Relaxed crystal structures

CuCrP2Se6 (P21/c), relaxed in r2SCAN+rVV10:
{"group": "P2_1/c", "cell": {"a": 6.271, "b": 10.873, "c": 14.068, "beta": 106.78}, "sites": [["Cu", "4e", 0.189, 0.2475, 0.1549], ["Cr", "4e", 0.2508, 0.5853, 0.749], ["P", "4e", 0.2074, 0.585, 0.1711], ["P", "4e", 0.3101, 0.579, 0.3337], ["Se", "4e", -0.0031, 0.56, 0.3788], ["Se", "4e", 0.0263, 0.575, 0.8752], ["Se", "4e", 0.019, 0.7451, 0.6296], ["Se", "4e", 0.4713, 0.7374, 0.8804], ["Se", "4e", 0.4811, 0.5841, 0.6261], ["Se", "4e", 0.4827, 0.0724, 0.369]]}

CuCrP2S6 (C2/c), relaxed in r2SCAN+rVV10:
{"group": "C2/c", "cell": {"a": 5.872, "b": 10.169, "c": 13.324, "beta": 106.66}, "sites": [["Cu", "4e", 0, -0.0039, 0.25], ["Cr", "4e", 0, 0.6667, 0.25], ["P", "8f", 0.0549, 0.3336, 0.3352], ["S", "8f", 0.7416, 0.327, 0.3717], ["S", "8f", 0.2564, 0.1679, 0.3716], ["S", "8f", 0.2377, 0.5051, 0.3724]]}

AgCrP2S6 (C2/c), relaxed in r2SCAN+rVV10:
{"group": "C2/c", "cell": {"a": 6.002, "b": 10.402, "c": 13.093, "beta": 99.47}, "sites": [["Ag", "4e", 0, 0.249, 0.25], ["Cr", "4e", 0, 0.9157, 0.25], ["P", "8f", 0.0313, 0.4169, 0.8346], ["S", "8f", 0.0883, 0.2448, 0.6239], ["S", "8f", 0.1278, 0.0639, 0.1256], ["S", "8f", 0.1457, 0.4287, 0.1256]]}

CuCrAs2S6 (P21/c), relaxed in r2SCAN+rVV10:
{"group": "P2_1/c", "cell": {"a": 6.072, "b": 10.536, "c": 13.515, "beta": 106.15}, "sites": [["Cu", "4e", 0.1809, 0.2497, 0.1364], ["Cr", "4e", 0.2518, 0.5839, 0.7484], ["As", "4e", 0.2055, 0.5865, 0.1616], ["As", "4e", 0.313, 0.581, 0.3444], ["S", "4e", -0.0203, 0.5611, 0.3794], ["S", "4e", 0.0309, 0.579, 0.8769], ["S", "4e", 0.0238, 0.7366, 0.6258], ["S", "4e", 0.4727, 0.7288, 0.8821], ["S", "4e", 0.4705, 0.5848, 0.622], ["S", "4e", 0.4699, 0.0684, 0.3714]]}

AgCrP2Se6 (C2/c), relaxed in r2SCAN+rVV10:
{"group": "C2/c", "cell": {"a": 6.321, "b": 10.954, "c": 13.652, "beta": 99.56}, "sites": [["Ag", "4e", 0, 0.2484, 0.25], ["Cr", "4e", 0, 0.9146, 0.25], ["P", "8f", 0.0303, 0.418, 0.8319], ["Se", "8f", 0.0925, 0.2418, 0.6233], ["Se", "8f", 0.1193, 0.0632, 0.1251], ["Se", "8f", 0.1493, 0.4234, 0.1248]]}

CuCrP2Se6 (C2/c), relaxed in r2SCAN+rVV10:
{"group": "C2/c", "cell": {"a": 6.205, "b": 10.75, "c": 13.902, "beta": 106.93}, "sites": [["Cu", "4e", 0, -0.0062, 0.25], ["Cr", "4e", 0, 0.6659, 0.25], ["P", "8f", 0.0538, 0.3325, 0.3327], ["Se", "8f", 0.7352, 0.3259, 0.3724], ["Se", "8f", 0.2609, 0.1633, 0.3722], ["Se", "8f", 0.242, 0.5078, 0.3727]]}

CuCrAs2S6 (C2/c), relaxed in r2SCAN+rVV10:
{"group": "C2/c", "cell": {"a": 5.962, "b": 10.54, "c": 13.28, "beta": 105.23}, "sites": [["Cu", "4e", 0, -0.0442, 0.25], ["Cr", "4e", 0, 0.6685, 0.25], ["As", "8f", 0.0618, 0.3349, 0.3428], ["S", "8f", 0.7234, 0.3229, 0.3771], ["S", "8f", 0.275, 0.1658, 0.378], ["S", "8f", 0.2489, 0.5169, 0.366]]}

CuCrAs2S6 (P-31c), relaxed in r2SCAN+rVV10:
{"group": "P-31c", "cell": {"a": 6.016, "c": 12.735}, "sites": [["Cu", "2d", "2/3", "1/3", 0.25], ["Cr", "2a", 0, 0, 0.25], ["As", "4f", "1/3", "2/3", 0.1566], ["S", "12i", 0.3206, 0.3031, 0.1275]]}
